Relaxed surfaces of PdO2 (Pa-3)

Miller indices refer to the conventional cell with roughly a = 4.9 Å. A slab's termination, or an adsorbate's site, needn't be the most stable one. Unless it was free, the lattice is the bulk crystal's, which may come from another functional.

A (211) slab (80 O and 40 Pd atoms), relaxed in RPBE with the first 64 atoms held:
120
Lattice="8.6563 0 0 0 14.1356 0 0 0 24.6488" pbc="T T F"
O 6.133 0.209 5.497
O 6.133 7.277 5.497
O 7.749 2.404 5.874
O 7.749 9.472 5.874
O 2.496 4.51 6.342
O 8.346 5.408 6.272
O 2.496 11.578 6.342
O 8.346 12.476 6.272
Pd 5.929 1.951 6.405
Pd 5.929 9.018 6.405
O 1.892 3.359 6.516
O 1.892 10.427 6.516
O 4.021 1.604 6.59
Pd 6.312 5.728 6.566
O 4.021 8.672 6.59
Pd 6.312 12.796 6.566
Pd 8.612 3.58 7.218
Pd 8.612 10.648 7.218
Pd 0.066 7.053 7.367
Pd 0.066 14.121 7.367
O 6.517 3.954 7.491
O 6.517 11.022 7.491
O 2.083 0.002 7.65
O 2.083 7.07 7.65
O 4.764 6.162 7.8
O 4.764 13.23 7.8
O 0.253 1.775 8.277
Pd 2.989 1.804 8.255
Pd 2.909 5.281 8.266
O 0.253 8.843 8.277
Pd 2.989 8.872 8.255
Pd 2.909 12.349 8.266
O 6.131 1.718 8.41
O 3.96 3.551 8.448
O 6.131 8.786 8.41
O 3.96 10.619 8.448
O 0.99 4.68 8.671
O 0.99 11.748 8.671
O 7.588 6.273 8.915
O 7.588 13.341 8.915
Pd 5.771 0 9.346
Pd 5.771 3.534 9.346
Pd 5.771 7.068 9.346
Pd 5.771 10.602 9.346
O 3.887 0.686 9.742
O 3.887 7.753 9.742
O 1.884 2.453 9.971
O 1.884 9.52 9.971
O 7.655 3.534 10.138
O 7.655 10.602 10.138
Pd 0 1.767 10.366
Pd 0 5.301 10.366
O 3.004 5.301 10.366
O 5.653 5.301 10.366
Pd 0 8.835 10.366
Pd 0 12.369 10.366
O 3.004 12.369 10.366
O 5.653 12.369 10.366
O 1.001 0 10.595
O 1.001 7.068 10.595
O 6.772 1.081 10.762
O 6.772 8.149 10.762
O 4.77 2.848 10.991
O 4.77 9.916 10.991
Pd 2.865 3.523 11.384
Pd 2.882 7.057 11.374
Pd 2.854 10.597 11.363
Pd 2.875 14.127 11.412
O 1.03 4.261 11.834
O 1.028 11.335 11.83
O 7.638 6.019 11.975
O 7.639 13.07 11.962
O 4.714 7.069 12.341
O 0.169 1.796 12.407
O 2.901 1.778 12.421
Pd 5.808 1.782 12.387
Pd 5.76 5.341 12.383
O 2.838 8.836 12.359
Pd 5.761 8.825 12.392
O 0.159 8.854 12.422
Pd 5.773 12.319 12.378
O 4.772 14.108 12.448
O 6.769 10.592 12.552
O 6.683 3.575 12.774
O 3.903 11.564 12.823
O 3.96 4.444 12.87
O 1.936 6.375 13.04
O 1.915 13.457 13.063
Pd 0.021 7.037 13.427
Pd 0.021 14.092 13.403
Pd 8.614 3.598 13.477
Pd 8.593 10.645 13.465
O 6.933 0.845 13.836
O 6.912 7.908 13.891
O 4.669 9.314 14.055
O 4.738 2.031 14.399
Pd 2.877 5.202 14.448
O 5.958 5.557 14.443
Pd 2.673 8.713 14.431
O 1.705 10.47 14.432
O 5.962 12.363 14.392
Pd 2.616 1.635 14.495
O 1.75 3.476 14.451
O 8.649 5.368 14.465
Pd 2.792 12.181 14.466
O 0.027 12.428 14.457
Pd 5.314 0.127 14.727
O 0.843 1.013 14.854
O 0.956 7.942 14.908
O 3.575 6.972 15.115
O 7.574 10.138 15.1
O 7.522 3.215 15.187
O 3.413 13.965 15.151
Pd 5.732 3.755 15.31
Pd 5.587 7.288 15.327
Pd 5.661 10.579 15.316
O 3.936 4.223 15.784
O 3.837 11.183 15.809
O 5.948 0.294 16.436
O 5.648 8.852 16.365

A (211) slab with O2H added as an adsorbate (1 H, 82 O and 40 Pd atoms), relaxed in RPBE with the first 56 atoms held:
123
Lattice="8.6563 0 0 0 14.1356 0 0 0 24.6488" pbc="T T F"
O 5.675 1.732 5.844
O 5.675 8.8 5.844
O 3.903 4.151 6.323
O 3.903 11.218 6.323
Pd 5.711 3.506 6.845
Pd 5.711 10.574 6.845
Pd 5.593 0.137 6.851
Pd 5.593 7.205 6.851
O 7.615 3.084 7.025
O 3.601 6.95 7.038
O 7.615 10.151 7.025
O 3.601 14.018 7.038
O 0.97 0.899 7.25
O 0.97 7.967 7.25
Pd 2.696 1.668 7.698
O 1.755 3.459 7.693
Pd 2.889 5.175 7.664
O 0.013 5.362 7.676
O 5.921 5.375 7.709
Pd 2.696 8.736 7.698
O 1.755 10.527 7.693
Pd 2.889 12.243 7.664
O 0.013 12.429 7.676
O 5.921 12.443 7.709
O 4.655 2.298 8.121
O 4.655 9.366 8.121
O 6.898 0.791 8.254
O 6.898 7.859 8.254
Pd 8.623 3.592 8.67
Pd 0.04 7.026 8.721
Pd 8.623 10.66 8.67
Pd 0.04 14.094 8.721
O 1.928 6.347 9.113
O 1.928 13.415 9.113
O 3.887 4.615 9.346
O 3.887 11.683 9.346
O 6.772 3.534 9.514
O 6.772 10.602 9.514
O 0.118 1.767 9.742
O 2.767 1.767 9.742
Pd 5.771 1.767 9.742
Pd 5.771 5.301 9.742
O 0.118 8.835 9.742
O 2.767 8.835 9.742
Pd 5.771 8.835 9.742
Pd 5.771 12.369 9.742
O 4.77 0 9.971
O 4.77 7.068 9.971
O 7.655 5.986 10.138
O 7.655 13.054 10.138
O 1.001 4.219 10.366
O 1.001 11.287 10.366
Pd 2.885 0 10.762
Pd 2.885 3.534 10.762
Pd 2.885 7.068 10.762
Pd 2.885 10.602 10.762
O 4.727 2.725 11.192
O 4.722 9.79 11.172
O 6.824 1.033 11.334
O 6.815 8.131 11.335
O 1.055 0.011 11.746
O 5.521 5.259 11.749
O 1.068 7.076 11.703
Pd 0.049 1.782 11.805
Pd 0.009 5.317 11.77
O 2.939 5.316 11.773
Pd 0.064 8.839 11.76
O 5.607 12.325 11.774
O 2.98 12.386 11.773
Pd 8.648 12.378 11.813
O 1.904 2.522 12.236
O 7.729 3.542 12.17
O 1.932 9.56 12.197
O 7.73 10.585 12.166
O 3.809 0.534 12.49
O 3.8 7.583 12.496
Pd 5.738 0.001 12.745
Pd 5.762 3.528 12.745
Pd 5.749 7.025 12.714
Pd 5.763 10.52 12.726
O 7.57 6.291 13.169
O 7.52 13.369 13.345
O 0.967 4.816 13.539
O 0.998 11.822 13.519
O 6.109 1.733 13.668
O 3.959 3.57 13.679
O 6.139 8.701 13.66
O 3.984 10.597 13.659
O 0.322 8.814 13.806
Pd 3 1.824 13.909
Pd 2.916 5.312 13.895
Pd 3.012 8.871 13.898
Pd 2.954 12.35 13.883
O 0.309 1.859 13.99
O 4.783 6.143 14.307
O 4.812 13.243 14.35
O 6.557 4.058 14.552
O 2.105 7.087 14.58
O 6.531 10.824 14.593
O 2.126 14.128 14.554
Pd 0.066 7.087 14.77
Pd 8.598 3.663 14.946
Pd 0.047 10.565 14.86
Pd 0.196 0.093 14.983
Pd 6.517 12.658 15.294
O 4.061 8.62 15.527
O 4.106 1.659 15.573
Pd 6.294 5.768 15.565
O 1.968 10.357 15.581
Pd 5.964 1.937 15.709
O 1.885 3.404 15.657
Pd 5.989 8.985 15.673
O 2.523 4.539 15.818
O 2.562 11.508 15.781
O 8.313 5.491 15.889
O 8.411 12.292 15.922
O 7.08 0.285 15.989
O 7.887 9.26 16.147
O 7.645 2.66 16.356
O 5.998 7.271 16.66
O 5.596 12.262 17.052
O 5.85 10.982 17.551
H 6.739 11.061 17.969

A (211) slab with O2H added as an adsorbate (1 H, 82 O and 40 Pd atoms), relaxed in RPBE with the first 56 atoms held:
123
Lattice="8.6563 0 0 0 14.1356 0 0 0 24.6488" pbc="T T F"
O 5.675 1.732 5.844
O 5.675 8.8 5.844
O 3.903 4.151 6.323
O 3.903 11.218 6.323
Pd 5.711 3.506 6.845
Pd 5.711 10.574 6.845
Pd 5.593 0.137 6.851
Pd 5.593 7.205 6.851
O 7.615 3.084 7.025
O 3.601 6.95 7.038
O 7.615 10.151 7.025
O 3.601 14.018 7.038
O 0.97 0.899 7.25
O 0.97 7.967 7.25
Pd 2.696 1.668 7.698
O 1.755 3.459 7.693
Pd 2.889 5.175 7.664
O 0.013 5.362 7.676
O 5.921 5.375 7.709
Pd 2.696 8.736 7.698
O 1.755 10.527 7.693
Pd 2.889 12.243 7.664
O 0.013 12.429 7.676
O 5.921 12.443 7.709
O 4.655 2.298 8.121
O 4.655 9.366 8.121
O 6.898 0.791 8.254
O 6.898 7.859 8.254
Pd 8.623 3.592 8.67
Pd 0.04 7.026 8.721
Pd 8.623 10.66 8.67
Pd 0.04 14.094 8.721
O 1.928 6.347 9.113
O 1.928 13.415 9.113
O 3.887 4.615 9.346
O 3.887 11.683 9.346
O 6.772 3.534 9.514
O 6.772 10.602 9.514
O 0.118 1.767 9.742
O 2.767 1.767 9.742
Pd 5.771 1.767 9.742
Pd 5.771 5.301 9.742
O 0.118 8.835 9.742
O 2.767 8.835 9.742
Pd 5.771 8.835 9.742
Pd 5.771 12.369 9.742
O 4.77 0 9.971
O 4.77 7.068 9.971
O 7.655 5.986 10.138
O 7.655 13.054 10.138
O 1.001 4.219 10.366
O 1.001 11.287 10.366
Pd 2.885 0 10.762
Pd 2.885 3.534 10.762
Pd 2.885 7.068 10.762
Pd 2.885 10.602 10.762
O 4.721 2.723 11.173
O 4.726 9.791 11.192
O 6.816 1.063 11.334
O 6.822 8.104 11.335
O 1.068 0.006 11.705
O 1.053 7.079 11.741
O 5.523 12.324 11.749
Pd 0.065 1.77 11.762
O 2.961 5.318 11.773
O 5.585 5.257 11.772
Pd 8.649 5.31 11.808
Pd 0.048 8.849 11.803
Pd 0.008 12.383 11.77
O 2.94 12.383 11.773
O 1.936 2.482 12.198
O 7.728 3.517 12.153
O 1.903 9.588 12.234
O 7.726 10.609 12.168
O 3.798 0.511 12.501
O 3.809 7.598 12.49
Pd 5.769 3.452 12.724
Pd 5.741 7.064 12.743
Pd 5.76 10.592 12.746
Pd 5.749 14.095 12.712
O 7.566 13.355 13.171
O 7.529 6.3 13.323
O 0.996 4.735 13.508
O 0.968 11.878 13.536
O 6.117 1.642 13.65
O 3.989 3.527 13.666
O 6.109 8.794 13.669
O 3.956 10.633 13.68
O 0.313 1.743 13.813
Pd 3.017 1.803 13.909
Pd 2.947 5.274 13.866
Pd 2.995 8.886 13.904
Pd 2.917 12.377 13.896
O 0.303 8.919 13.983
O 4.812 6.157 14.346
O 4.788 13.203 14.309
O 2.114 7.05 14.537
O 2.107 0.017 14.587
O 6.552 3.745 14.592
O 6.552 11.116 14.554
Pd 0.067 0.01 14.766
Pd 0.041 3.497 14.872
Pd 8.596 10.72 14.94
Pd 0.177 7.144 14.965
Pd 6.509 5.576 15.311
O 4.074 1.546 15.542
O 1.963 3.286 15.589
O 4.099 8.714 15.566
O 1.884 10.461 15.65
Pd 6.295 12.823 15.576
Pd 6.002 1.885 15.688
Pd 5.959 8.991 15.706
O 2.555 4.46 15.771
O 2.52 11.596 15.816
O 8.424 5.236 15.907
O 8.314 12.545 15.881
O 7.064 7.337 15.999
O 7.872 2.202 16.168
O 7.644 9.71 16.347
O 6.003 0.179 16.683
O 5.746 4.883 17.058
H 3.884 5.121 17.141
O 4.66 5.598 17.528

A (211) slab with O2H added as an adsorbate (1 H, 82 O and 40 Pd atoms), relaxed in RPBE with the first 56 atoms held:
123
Lattice="8.6563 0 0 0 14.1356 0 0 0 24.6488" pbc="T T F"
O 5.675 1.732 5.844
O 5.675 8.8 5.844
O 3.903 4.151 6.323
O 3.903 11.218 6.323
Pd 5.711 3.506 6.845
Pd 5.711 10.574 6.845
Pd 5.593 0.137 6.851
Pd 5.593 7.205 6.851
O 7.615 3.084 7.025
O 3.601 6.95 7.038
O 7.615 10.151 7.025
O 3.601 14.018 7.038
O 0.97 0.899 7.25
O 0.97 7.967 7.25
Pd 2.696 1.668 7.698
O 1.755 3.459 7.693
Pd 2.889 5.175 7.664
O 0.013 5.362 7.676
O 5.921 5.375 7.709
Pd 2.696 8.736 7.698
O 1.755 10.527 7.693
Pd 2.889 12.243 7.664
O 0.013 12.429 7.676
O 5.921 12.443 7.709
O 4.655 2.298 8.121
O 4.655 9.366 8.121
O 6.898 0.791 8.254
O 6.898 7.859 8.254
Pd 8.623 3.592 8.67
Pd 0.04 7.026 8.721
Pd 8.623 10.66 8.67
Pd 0.04 14.094 8.721
O 1.928 6.347 9.113
O 1.928 13.415 9.113
O 3.887 4.615 9.346
O 3.887 11.683 9.346
O 6.772 3.534 9.514
O 6.772 10.602 9.514
O 0.118 1.767 9.742
O 2.767 1.767 9.742
Pd 5.771 1.767 9.742
Pd 5.771 5.301 9.742
O 0.118 8.835 9.742
O 2.767 8.835 9.742
Pd 5.771 8.835 9.742
Pd 5.771 12.369 9.742
O 4.77 0 9.971
O 4.77 7.068 9.971
O 7.655 5.986 10.138
O 7.655 13.054 10.138
O 1.001 4.219 10.366
O 1.001 11.287 10.366
Pd 2.885 0 10.762
Pd 2.885 3.534 10.762
Pd 2.885 7.068 10.762
Pd 2.885 10.602 10.762
O 4.722 2.726 11.173
O 4.725 9.79 11.198
O 6.818 1.055 11.33
O 6.82 8.112 11.349
O 1.063 0.006 11.703
O 1.054 7.079 11.741
Pd 0.057 1.774 11.763
O 2.988 5.316 11.77
O 5.599 5.258 11.776
Pd 8.642 5.313 11.81
Pd 0.044 8.848 11.81
O 5.532 12.321 11.753
Pd 0.006 12.386 11.773
O 2.953 12.385 11.773
O 1.955 2.429 12.168
O 7.715 3.518 12.157
O 1.882 9.626 12.243
O 7.73 10.614 12.204
O 3.806 0.506 12.502
O 3.807 7.589 12.487
Pd 5.755 3.455 12.733
Pd 5.754 14.096 12.715
Pd 5.742 7.054 12.754
Pd 5.753 10.584 12.754
O 7.559 13.346 13.191
O 7.542 6.291 13.324
O 1.017 4.636 13.457
O 0.983 11.917 13.537
O 6.164 8.787 13.649
O 6.104 1.645 13.653
O 3.971 3.53 13.669
O 3.957 10.614 13.704
O 0.314 1.758 13.817
Pd 2.943 8.89 13.832
Pd 3.014 1.803 13.915
Pd 2.91 5.267 13.874
Pd 2.943 12.386 13.889
O 0.337 8.923 14.008
O 4.821 13.179 14.309
O 4.777 6.157 14.379
O 2.075 7.041 14.522
O 2.125 0.032 14.583
O 6.523 3.748 14.614
O 6.535 11.067 14.64
Pd 0.073 0.031 14.77
Pd 0.019 3.507 14.883
Pd 0.029 10.759 14.945
Pd 0.129 7.149 15.002
Pd 6.468 5.574 15.36
H 4.178 7.604 15.497
O 4.132 8.587 15.529
O 4.067 1.56 15.554
O 1.945 3.296 15.596
Pd 6.174 9.139 15.639
Pd 6.306 12.819 15.628
Pd 5.993 1.873 15.699
O 1.943 10.512 15.663
O 2.54 4.453 15.78
O 2.569 11.653 15.815
O 8.394 5.252 15.923
O 8.34 12.571 15.887
O 6.976 7.35 16.062
O 7.857 2.219 16.186
O 7.854 9.681 16.35
O 6.003 0.184 16.713
O 5.587 4.94 17.124
O 4.866 5.755 17.739

A (211) slab with O2H added as an adsorbate (1 H, 82 O and 40 Pd atoms), relaxed in RPBE with the first 64 atoms held:
123
Lattice="8.6563 0 0 0 14.1356 0 0 0 24.6488" pbc="T T F"
O 6.133 0.209 5.497
O 6.133 7.277 5.497
O 7.749 2.404 5.874
O 7.749 9.472 5.874
O 2.496 4.51 6.342
O 8.346 5.408 6.272
O 2.496 11.578 6.342
O 8.346 12.476 6.272
Pd 5.929 1.951 6.405
Pd 5.929 9.018 6.405
O 1.892 3.359 6.516
O 1.892 10.427 6.516
O 4.021 1.604 6.59
Pd 6.312 5.728 6.566
O 4.021 8.672 6.59
Pd 6.312 12.796 6.566
Pd 8.612 3.58 7.218
Pd 8.612 10.648 7.218
Pd 0.066 7.053 7.367
Pd 0.066 14.121 7.367
O 6.517 3.954 7.491
O 6.517 11.022 7.491
O 2.083 0.002 7.65
O 2.083 7.07 7.65
O 4.764 6.162 7.8
O 4.764 13.23 7.8
O 0.253 1.775 8.277
Pd 2.989 1.804 8.255
Pd 2.909 5.281 8.266
O 0.253 8.843 8.277
Pd 2.989 8.872 8.255
Pd 2.909 12.349 8.266
O 6.131 1.718 8.41
O 3.96 3.551 8.448
O 6.131 8.786 8.41
O 3.96 10.619 8.448
O 0.99 4.68 8.671
O 0.99 11.748 8.671
O 7.588 6.273 8.915
O 7.588 13.341 8.915
Pd 5.771 0 9.346
Pd 5.771 3.534 9.346
Pd 5.771 7.068 9.346
Pd 5.771 10.602 9.346
O 3.887 0.686 9.742
O 3.887 7.753 9.742
O 1.884 2.453 9.971
O 1.884 9.52 9.971
O 7.655 3.534 10.138
O 7.655 10.602 10.138
Pd 0 1.767 10.366
Pd 0 5.301 10.366
O 3.004 5.301 10.366
O 5.653 5.301 10.366
Pd 0 8.835 10.366
Pd 0 12.369 10.366
O 3.004 12.369 10.366
O 5.653 12.369 10.366
O 1.001 0 10.595
O 1.001 7.068 10.595
O 6.772 1.081 10.762
O 6.772 8.149 10.762
O 4.77 2.848 10.991
O 4.77 9.916 10.991
Pd 2.853 3.53 11.366
Pd 2.87 7.063 11.418
Pd 2.867 10.59 11.387
Pd 2.884 14.127 11.375
O 1.031 4.278 11.832
O 1.026 11.319 11.831
O 7.636 6.001 11.965
O 7.637 13.095 11.976
O 4.719 0.011 12.347
O 0.169 1.783 12.416
O 2.857 1.766 12.366
Pd 5.775 1.769 12.401
Pd 5.77 5.232 12.374
O 4.775 7.042 12.438
O 2.908 8.846 12.428
O 0.171 8.86 12.409
Pd 5.814 8.858 12.396
Pd 5.76 12.416 12.382
O 6.792 3.526 12.509
O 3.878 4.526 12.812
O 6.681 10.647 12.776
O 3.961 11.516 12.869
O 1.927 13.434 13.027
O 1.91 6.408 13.071
Pd 0.01 7.025 13.406
Pd 0.025 14.11 13.427
Pd 8.591 3.565 13.452
Pd 8.611 10.667 13.479
O 6.917 0.853 13.909
O 6.922 7.904 13.866
O 4.716 2.379 14.02
Pd 2.696 1.653 14.432
O 1.7 3.388 14.417
O 5.934 5.277 14.373
O 1.745 10.542 14.45
Pd 2.863 12.273 14.441
O 5.962 12.635 14.437
Pd 2.763 5.106 14.472
O 0.034 5.347 14.459
Pd 2.605 8.689 14.517
O 4.711 9.092 14.454
O 0 12.441 14.47
Pd 5.266 7.161 14.659
O 0.979 0.883 14.898
O 0.824 8.08 14.865
O 7.594 3.006 15.073
O 3.58 14.049 15.099
O 3.376 6.881 15.196
O 7.505 10.293 15.182
Pd 5.566 0.231 15.307
Pd 5.71 10.83 15.288
Pd 5.643 3.526 15.39
O 3.754 4.071 15.837
O 3.924 11.307 15.778
O 5.594 1.768 16.389
O 5.816 7.117 16.656
H 7.364 4.235 16.922
O 6.825 6.435 16.898
O 6.408 4.429 17.05

A (211) slab (80 O and 40 Pd atoms), relaxed in RPBE with the first 56 atoms held:
120
Lattice="8.6563 0 0 0 14.1356 0 0 0 24.6488" pbc="T T F"
O 5.675 1.732 5.844
O 5.675 8.8 5.844
O 3.903 4.151 6.323
O 3.903 11.218 6.323
Pd 5.711 3.506 6.845
Pd 5.711 10.574 6.845
Pd 5.593 0.137 6.851
Pd 5.593 7.205 6.851
O 7.615 3.084 7.025
O 3.601 6.95 7.038
O 7.615 10.151 7.025
O 3.601 14.018 7.038
O 0.97 0.899 7.25
O 0.97 7.967 7.25
Pd 2.696 1.668 7.698
O 1.755 3.459 7.693
Pd 2.889 5.175 7.664
O 0.013 5.362 7.676
O 5.921 5.375 7.709
Pd 2.696 8.736 7.698
O 1.755 10.527 7.693
Pd 2.889 12.243 7.664
O 0.013 12.429 7.676
O 5.921 12.443 7.709
O 4.655 2.298 8.121
O 4.655 9.366 8.121
O 6.898 0.791 8.254
O 6.898 7.859 8.254
Pd 8.623 3.592 8.67
Pd 0.04 7.026 8.721
Pd 8.623 10.66 8.67
Pd 0.04 14.094 8.721
O 1.928 6.347 9.113
O 1.928 13.415 9.113
O 3.887 4.615 9.346
O 3.887 11.683 9.346
O 6.772 3.534 9.514
O 6.772 10.602 9.514
O 0.118 1.767 9.742
O 2.767 1.767 9.742
Pd 5.771 1.767 9.742
Pd 5.771 5.301 9.742
O 0.118 8.835 9.742
O 2.767 8.835 9.742
Pd 5.771 8.835 9.742
Pd 5.771 12.369 9.742
O 4.77 0 9.971
O 4.77 7.068 9.971
O 7.655 5.986 10.138
O 7.655 13.054 10.138
O 1.001 4.219 10.366
O 1.001 11.287 10.366
Pd 2.885 0 10.762
Pd 2.885 3.534 10.762
Pd 2.885 7.068 10.762
Pd 2.885 10.602 10.762
O 4.724 2.731 11.173
O 4.722 9.787 11.193
O 6.814 1.058 11.335
O 6.819 8.112 11.341
O 1.061 0.005 11.705
O 1.064 7.083 11.729
Pd 0.049 1.778 11.771
Pd 0.001 5.327 11.796
O 2.99 5.319 11.77
O 5.593 5.259 11.782
Pd 0.043 8.853 11.8
O 5.524 12.326 11.753
Pd 0.007 12.385 11.769
O 2.945 12.381 11.772
O 1.948 2.423 12.165
O 7.712 3.531 12.186
O 1.905 9.575 12.229
O 7.718 10.611 12.161
O 3.8 0.511 12.495
O 3.804 7.584 12.506
Pd 5.741 3.467 12.748
Pd 5.754 10.588 12.745
Pd 5.742 14.1 12.717
Pd 5.747 7.055 12.753
O 7.589 6.29 13.236
O 7.562 13.352 13.178
O 1.026 4.623 13.446
O 0.972 11.85 13.518
O 6.116 1.655 13.653
O 3.945 3.539 13.663
O 6.117 8.792 13.667
O 3.957 10.619 13.697
O 0.304 1.758 13.828
Pd 2.994 1.806 13.907
Pd 2.905 5.292 13.89
Pd 2.976 8.876 13.899
Pd 2.912 12.367 13.893
O 0.27 8.9 13.959
O 4.781 13.203 14.311
O 4.77 6.137 14.376
O 2.031 7.038 14.521
O 2.094 0.012 14.574
O 6.536 11.104 14.565
O 6.452 3.77 14.667
Pd 0.061 0.008 14.756
Pd 8.645 3.531 14.888
Pd 0.056 7.107 14.909
Pd 8.594 10.711 14.927
Pd 6.36 5.571 15.432
O 4.041 1.561 15.537
O 4.082 8.648 15.541
O 1.921 3.335 15.622
O 1.879 10.445 15.636
Pd 6.294 12.824 15.576
Pd 5.967 1.895 15.685
Pd 5.947 9.028 15.693
O 2.519 4.486 15.796
O 2.512 11.582 15.809
O 8.349 5.268 15.896
O 8.317 12.536 15.867
O 6.937 7.308 16.047
O 7.825 2.254 16.186
O 7.656 9.689 16.326
O 6.009 0.188 16.678
